Relaxed structures: P-3m1 ZrTe2(0001) on P4mm PbTiO3(100)

6 cells of ZrTe2(0001) on 5 of PbTiO3(100), with [11-20] along [010]; the film is strained by −0.3% and −2.3% in the plane and +1.1% along its normal. The learned potential PET-MAD placed the film on the substrate, for up to three pairs of terminations. DFT then relaxed up to 6 Å on each side of the interface, with the rest of the substrate held and the rest of the film rigid, and the same atoms of each slab alone.

The interface (75 O, 25 Pb, 24 Te, 25 Ti and 12 Zr atoms), relaxed in r2SCAN+rVV10:
161
Lattice="3.8953 0 0 0 20.6647 0 0 0 44.8" pbc="T T F"
O 1.945 2.581 6.953
Pb 0.01 3.959 6.965
O 1.945 6.714 6.953
Pb 0.01 8.092 6.965
O 1.945 10.847 6.953
Pb 0.01 12.225 6.965
O 1.945 14.98 6.953
Pb 0.01 16.358 6.965
O 1.945 19.113 6.953
Pb 0.01 20.491 6.965
O 1.941 0.439 8.814
Ti 1.952 2.214 8.801
O 3.893 2.579 8.833
O 1.941 4.572 8.814
Ti 1.952 6.347 8.801
O 3.893 6.712 8.833
O 1.941 8.704 8.814
Ti 1.952 10.479 8.801
O 3.893 10.844 8.833
O 1.941 12.838 8.814
Ti 1.952 14.613 8.801
O 3.893 14.977 8.833
O 1.941 16.97 8.814
Ti 1.952 18.745 8.801
O 3.893 19.11 8.833
O 1.944 2.558 10.805
Pb 0.008 4.118 10.829
O 1.944 6.691 10.805
Pb 0.008 8.251 10.829
O 1.944 10.824 10.805
Pb 0.008 12.384 10.829
O 1.944 14.957 10.805
Pb 0.008 16.517 10.829
O 1.944 19.09 10.805
Pb 0.008 20.65 10.829
O 1.948 0.443 12.739
Ti 1.948 2.231 12.739
O 0 2.542 12.739
O 1.948 4.576 12.739
Ti 1.948 6.364 12.739
O 0 6.676 12.739
O 1.948 8.709 12.739
Ti 1.948 10.496 12.739
O 0 10.808 12.739
O 1.948 12.842 12.739
Ti 1.948 14.629 12.739
O 0 14.941 12.739
O 1.948 16.975 12.739
Ti 1.948 18.762 12.739
O 0 19.074 12.739
Pb 0 0.016 14.687
O 1.948 2.542 14.687
Pb 0 4.149 14.687
O 1.948 6.676 14.687
Pb 0 8.282 14.687
O 1.948 10.808 14.687
Pb 0 12.415 14.687
O 1.948 14.941 14.687
Pb 0 16.548 14.687
O 1.948 19.074 14.687
O 1.948 0.443 16.634
Ti 1.948 2.231 16.634
O 0 2.542 16.634
O 1.948 4.576 16.634
Ti 1.948 6.364 16.634
O 0 6.676 16.634
O 1.948 8.709 16.634
Ti 1.948 10.496 16.634
O 0 10.808 16.634
O 1.948 12.842 16.634
Ti 1.948 14.629 16.634
O 0 14.941 16.634
O 1.948 16.975 16.634
Ti 1.948 18.762 16.634
O 0 19.074 16.634
Pb 0 0.016 18.582
O 1.948 2.542 18.582
Pb 0 4.149 18.582
O 1.948 6.676 18.582
Pb 0 8.282 18.582
O 1.948 10.808 18.582
Pb 0 12.415 18.582
O 1.948 14.941 18.582
Pb 0 16.548 18.582
O 1.948 19.074 18.582
O 1.948 0.425 20.51
Ti 1.948 2.182 20.48
O 0 2.542 20.501
O 1.948 4.621 20.529
Ti 1.948 6.4 20.509
O 0 6.679 20.54
O 1.948 8.707 20.519
Ti 1.948 10.475 20.507
O 0 10.796 20.509
O 1.948 12.861 20.526
Ti 1.948 14.618 20.48
O 0 14.961 20.523
O 1.948 17.011 20.528
Ti 1.948 18.795 20.52
O 0 19.061 20.529
O 1.947 2.542 22.419
O 1.947 14.992 22.44
Pb 0.001 4.226 22.453
O 1.948 6.642 22.524
O 1.948 10.751 22.494
Pb 0 16.648 22.477
O 1.948 18.997 22.54
Pb 0 8.324 22.71
Pb 0.001 12.508 22.653
Pb 0.002 0.078 22.785
Ti 1.951 2.331 24.235
Ti 1.949 14.702 24.241
O 3.893 2.546 24.324
Ti 1.948 6.293 24.344
Ti 1.948 10.533 24.307
O 1.947 12.913 24.262
O 1.947 0.548 24.369
O 1.947 4.537 24.359
O 1.948 8.77 24.422
O 3.894 14.902 24.392
Ti 1.948 18.69 24.37
O 0 6.62 24.497
O 0 10.837 24.491
O 1.948 16.942 24.455
O 0.001 19.029 24.509
Te 0.015 2.249 27.488
Te 1.961 5.737 27.508
Te 0.013 9.118 27.489
Te 1.962 12.569 27.476
Te 0.014 16.033 27.494
Te 1.961 19.451 27.458
Zr 1.962 3.411 29.265
Zr 0.014 6.889 29.318
Zr 1.961 10.294 29.272
Zr 0.014 13.73 29.268
Zr 1.962 17.151 29.291
Zr 0.013 20.616 29.253
Te 1.962 1.109 31.037
Te 0.014 4.563 31.062
Te 1.961 8.029 31.105
Te 0.014 11.455 31.069
Te 1.962 14.879 31.073
Te 0.014 18.345 31.063
Te 0.014 2.283 34.27
Te 1.962 5.728 34.27
Te 0.014 9.172 34.27
Te 1.962 12.616 34.27
Te 0.014 16.06 34.27
Te 1.962 19.504 34.27
Zr 0.011 0.004 36.057
Zr 1.959 3.448 36.057
Zr 0.011 6.892 36.057
Zr 1.959 10.336 36.057
Zr 0.011 13.781 36.057
Zr 1.959 17.225 36.057
Te 1.963 1.159 37.849
Te 0.015 4.603 37.849
Te 1.963 8.047 37.849
Te 0.015 11.491 37.849
Te 1.963 14.935 37.849
Te 0.015 18.379 37.849

The strained slab of P-3m1 ZrTe2(0001) alone (24 Te and 12 Zr atoms), relaxed in r2SCAN+rVV10:
36
Lattice="3.8953 0 0 0 20.6647 0 0 0 24" pbc="T T F"
Te 0.018 2.246 6.784
Te 1.965 5.69 6.784
Te 0.018 9.134 6.784
Te 1.965 12.579 6.784
Te 0.018 16.023 6.784
Te 1.965 19.467 6.784
Zr 1.966 3.404 8.579
Zr 0.018 6.848 8.579
Zr 1.966 10.292 8.579
Zr 0.018 13.736 8.579
Zr 1.966 17.18 8.579
Zr 0.018 20.624 8.579
Te 1.967 1.124 10.368
Te 0.02 4.568 10.368
Te 1.967 8.012 10.368
Te 0.02 11.456 10.368
Te 1.967 14.9 10.368
Te 0.02 18.345 10.368
Te 0.028 2.287 13.636
Te 1.976 5.731 13.636
Te 0.028 9.175 13.636
Te 1.976 12.62 13.636
Te 0.028 16.064 13.636
Te 1.976 19.508 13.636
Zr 0.025 0.008 15.423
Zr 1.972 3.452 15.423
Zr 0.025 6.896 15.423
Zr 1.972 10.34 15.423
Zr 0.025 13.785 15.423
Zr 1.972 17.229 15.423
Te 1.977 1.163 17.215
Te 0.029 4.607 17.215
Te 1.977 8.051 17.215
Te 0.029 11.495 17.215
Te 1.977 14.939 17.215
Te 0.029 18.383 17.215

The interface (75 O, 25 Pb, 24 Te, 25 Ti and 12 Zr atoms), relaxed in r2SCAN+rVV10:
161
Lattice="3.8953 0 0 0 20.6647 0 0 0 44.8" pbc="T T F"
O 0.003 2.51 6.763
O 0.003 6.643 6.763
O 0.003 10.776 6.763
O 0.003 14.909 6.763
O 0.003 19.042 6.763
O 1.948 0.468 6.873
O 1.948 4.601 6.873
O 1.948 8.734 6.873
O 1.948 12.867 6.873
O 1.948 16.999 6.873
Ti 1.946 2.236 6.952
Ti 1.946 6.369 6.952
Ti 1.946 10.502 6.952
Ti 1.946 14.635 6.952
Ti 1.946 18.768 6.952
Pb 0 0.076 8.616
Pb 0 4.209 8.616
Pb 0 8.342 8.616
Pb 0 12.475 8.616
Pb 0 16.608 8.616
O 1.948 2.512 8.761
O 1.948 6.645 8.761
O 1.948 10.778 8.761
O 1.948 14.911 8.761
O 1.948 19.044 8.761
O 1.946 0.462 10.727
Ti 1.941 2.227 10.747
O 0.001 2.549 10.724
O 1.946 4.594 10.727
Ti 1.941 6.36 10.747
O 0.001 6.682 10.724
O 1.946 8.727 10.727
Ti 1.941 10.492 10.747
O 0.001 10.815 10.724
O 1.946 12.86 10.727
Ti 1.941 14.626 10.747
O 0.001 14.948 10.724
O 1.946 16.993 10.727
Ti 1.941 18.758 10.747
O 0.001 19.081 10.724
Pb 0 0.016 12.66
O 1.948 2.542 12.66
Pb 0 4.149 12.66
O 1.948 6.676 12.66
Pb 0 8.282 12.66
O 1.948 10.808 12.66
Pb 0 12.415 12.66
O 1.948 14.941 12.66
Pb 0 16.548 12.66
O 1.948 19.074 12.66
O 1.948 0.443 14.608
Ti 1.948 2.231 14.608
O 0 2.542 14.608
O 1.948 4.576 14.608
Ti 1.948 6.364 14.608
O 0 6.676 14.608
O 1.948 8.709 14.608
Ti 1.948 10.496 14.608
O 0 10.808 14.608
O 1.948 12.842 14.608
Ti 1.948 14.629 14.608
O 0 14.941 14.608
O 1.948 16.975 14.608
Ti 1.948 18.762 14.608
O 0 19.074 14.608
Pb 0 0.016 16.556
O 1.948 2.542 16.556
Pb 0 4.149 16.556
O 1.948 6.676 16.556
Pb 0 8.282 16.556
O 1.948 10.808 16.556
Pb 0 12.415 16.556
O 1.948 14.941 16.556
Pb 0 16.548 16.556
O 1.948 19.074 16.556
O 1.948 0.443 18.503
Ti 1.948 2.231 18.503
O 0 2.542 18.503
O 1.948 4.576 18.503
Ti 1.948 6.364 18.503
O 0 6.676 18.503
O 1.948 8.709 18.503
Ti 1.948 10.496 18.503
O 0 10.808 18.503
O 1.948 12.842 18.503
Ti 1.948 14.629 18.503
O 0 14.941 18.503
O 1.948 16.975 18.503
Ti 1.948 18.762 18.503
O 0 19.074 18.503
O 1.949 2.537 20.436
Pb 0.002 4.113 20.414
O 1.948 6.699 20.436
Pb 0.002 8.265 20.412
O 1.947 10.807 20.441
Pb 3.895 12.381 20.417
O 1.947 14.959 20.431
Pb 3.894 16.53 20.408
O 1.949 19.084 20.444
Pb 0 20.656 20.421
Ti 1.95 2.198 22.443
O 0.002 2.547 22.383
O 1.949 4.567 22.398
Ti 1.951 6.351 22.429
O 0.001 6.705 22.403
O 3.893 10.833 22.409
O 1.946 12.827 22.409
Ti 1.945 14.608 22.416
O 3.894 14.964 22.386
O 1.95 16.962 22.427
Ti 1.948 18.745 22.447
O 0.002 19.096 22.42
O 1.95 0.415 22.458
O 1.943 8.697 22.458
Ti 1.947 10.482 22.451
Pb 0.004 4.004 24.22
O 1.95 2.597 24.282
O 1.95 6.678 24.288
Pb 0.013 8.088 24.285
O 1.945 10.864 24.297
Pb 3.893 12.262 24.265
O 1.945 14.961 24.27
Pb 3.888 16.361 24.255
O 1.95 19.079 24.307
Pb 0 20.468 24.311
Te 1.972 1.034 27.606
Te 1.973 14.747 27.58
Te 0.026 18.244 27.58
Te 0.025 4.474 27.709
Te 1.972 7.88 27.692
Te 0.025 11.287 27.658
Zr 0.025 2.145 29.432
Zr 1.972 12.503 29.418
Zr 0.025 15.937 29.36
Zr 1.973 19.386 29.384
Zr 1.973 5.606 29.502
Zr 0.025 9.042 29.486
Te 1.972 3.285 31.24
Te 1.973 10.233 31.248
Te 0.025 13.675 31.194
Te 1.973 17.089 31.161
Te 0.025 20.512 31.198
Te 0.025 6.764 31.285
Te 1.973 1.035 34.425
Te 0.026 4.479 34.425
Te 1.973 7.923 34.425
Te 0.026 11.367 34.425
Te 1.973 14.811 34.425
Te 0.026 18.256 34.425
Zr 0.022 2.2 36.212
Zr 1.97 5.644 36.212
Zr 0.022 9.088 36.212
Zr 1.97 12.532 36.212
Zr 0.022 15.976 36.212
Zr 1.97 19.421 36.212
Te 1.974 3.354 38.005
Te 0.027 6.799 38.005
Te 1.974 10.243 38.005
Te 0.027 13.687 38.005
Te 1.974 17.131 38.005
Te 0.027 20.575 38.005
